Relaxed surfaces of HgZn2F6 (Pnma)

Miller indices refer to the conventional cell with roughly a = 11.1 Å, b = 7.6 Å, c = 5.3 Å. A slab's termination, or an adsorbate's site, needn't be the most stable one. Unless it was free, the lattice is the bulk crystal's, which may come from another functional.

A (100) slab (24 F, 4 Hg and 8 Zn atoms), relaxed in r2SCAN+rVV10 with the first 13 atoms held:
36
Lattice="5.323 0 0 0 7.5208 0 0 0 24.5132" pbc="T T F"
F 3.23 4.264 10.874
F 3.23 7.017 10.874
Zn 5.021 0.033 11.594
Zn 5.021 3.727 11.594
F 0.341 5.641 11.551
F 4.304 1.88 11.884
Hg 2.433 5.641 12.629
F 1.262 0.363 12.874
F 1.262 3.397 12.874
F 4.061 4.123 13.456
F 4.061 7.158 13.456
Hg 2.89 1.88 13.701
F 1.019 5.641 14.446
F 1.176 0.184 7.403
F 1.176 3.576 7.403
F 3.908 3.968 7.843
Hg 0.022 5.641 7.774
F 3.908 7.314 7.843
Hg 5.134 1.88 8.098
F 1.893 5.641 8.974
Zn 2.381 0.023 9.137
Zn 2.381 3.737 9.137
F 3.041 1.88 9.177
F 0.586 0.473 9.918
F 0.586 3.287 9.918
F 4.986 1.88 14.746
Zn 0.298 3.801 14.752
Zn 0.298 7.48 14.752
F 2.133 0.447 15.43
F 2.133 3.313 15.43
F 4.884 4.062 16.52
F 4.884 7.219 16.52
Zn 3.091 0.003 17.045
Zn 3.091 3.757 17.045
F 2.679 5.641 17.479
F 3.023 1.88 17.686

A (100) slab (24 F, 4 Hg and 8 Zn atoms), relaxed in r2SCAN+rVV10:
36
Lattice="5.323 0 0 0 7.5208 0 0 0 24.6762" pbc="T T F"
F 4.047 0.005 7.259
F 4.047 3.756 7.259
F 2.119 1.88 7.603
Hg 4.973 1.88 7.677
F 1.834 5.641 7.723
Zn 2.381 3.88 8.241
Zn 2.381 7.402 8.241
F 0.692 0.388 9.162
F 0.692 3.372 9.162
F 3.224 4.235 10.016
F 3.224 7.046 10.016
Zn 5.006 0.014 10.782
Zn 5.006 3.746 10.782
F 0.344 5.641 10.801
F 4.287 1.88 10.958
Hg 2.436 5.641 11.787
F 1.271 0.361 12.067
F 1.271 3.399 12.067
F 4.052 4.122 12.61
F 4.052 7.16 12.61
Hg 2.887 1.88 12.889
F 1.036 5.641 13.718
F 4.979 1.88 13.875
Zn 0.317 3.775 13.894
Zn 0.317 7.506 13.894
F 2.099 0.475 14.66
F 2.099 3.286 14.66
F 4.631 4.149 15.514
F 4.631 7.132 15.514
Zn 2.942 0.119 16.435
Zn 2.942 3.641 16.435
F 3.489 1.88 16.953
Hg 0.35 5.641 16.999
F 3.204 5.641 17.073
F 1.276 3.765 17.417
F 1.276 7.516 17.417

A (100) slab (48 F, 8 Hg and 16 Zn atoms), relaxed in r2SCAN+rVV10 with the first 43 atoms held:
72
Lattice="5.323 0 0 0 7.5208 0 0 0 35.6313" pbc="T T F"
Zn 5.021 0.033 11.594
Zn 5.021 3.727 11.594
F 0.341 5.641 11.551
F 4.304 1.88 11.884
Hg 2.433 5.641 12.629
F 1.262 0.363 12.874
F 1.262 3.397 12.874
F 4.061 4.123 13.456
F 4.061 7.158 13.456
Hg 2.89 1.88 13.701
F 1.019 5.641 14.446
Zn 0.302 3.794 14.736
Zn 0.302 7.487 14.736
F 4.982 1.88 14.779
F 2.093 0.504 15.456
F 2.093 3.257 15.456
F 4.755 4.264 16.433
F 4.755 7.017 16.433
F 2.321 5.641 17.11
Zn 2.963 0.033 17.153
Zn 2.963 3.727 17.153
F 3.68 1.88 17.443
Hg 0.229 5.641 18.188
F 1.399 0.363 18.433
F 1.399 3.397 18.433
F 3.924 4.123 19.015
F 3.924 7.158 19.015
Hg 5.094 1.88 19.26
F 1.643 5.641 20.005
F 3.002 1.88 20.338
Zn 2.36 3.794 20.295
Zn 2.36 7.487 20.295
F 0.568 0.504 21.016
F 0.568 3.257 21.016
F 3.23 4.264 21.992
F 3.23 7.017 21.992
Zn 5.021 0.033 22.712
Zn 5.021 3.727 22.712
F 0.341 5.641 22.669
F 4.304 1.88 23.002
Hg 2.433 5.641 23.747
F 1.262 0.363 23.992
F 1.262 3.397 23.992
F 1.175 0.186 7.396
F 1.175 3.574 7.396
F 3.905 3.969 7.823
Hg 0.021 5.641 7.769
F 3.905 7.312 7.823
Hg 5.131 1.88 8.098
F 1.892 5.641 8.971
Zn 2.379 0.025 9.12
Zn 2.379 3.735 9.12
F 3.045 1.88 9.168
F 0.586 0.472 9.916
F 0.586 3.288 9.916
F 3.246 4.243 10.85
F 3.246 7.038 10.85
F 4.069 4.137 24.575
F 4.069 7.144 24.575
Hg 2.881 1.88 24.788
F 1.013 5.641 25.582
F 4.976 1.88 25.852
Zn 0.295 3.8 25.878
Zn 0.295 7.482 25.878
F 2.134 0.453 26.536
F 2.134 3.307 26.536
F 4.883 4.049 27.649
F 4.883 7.232 27.649
Zn 3.083 0.007 28.157
Zn 3.083 3.754 28.157
F 2.676 5.641 28.583
F 3.007 1.88 28.802
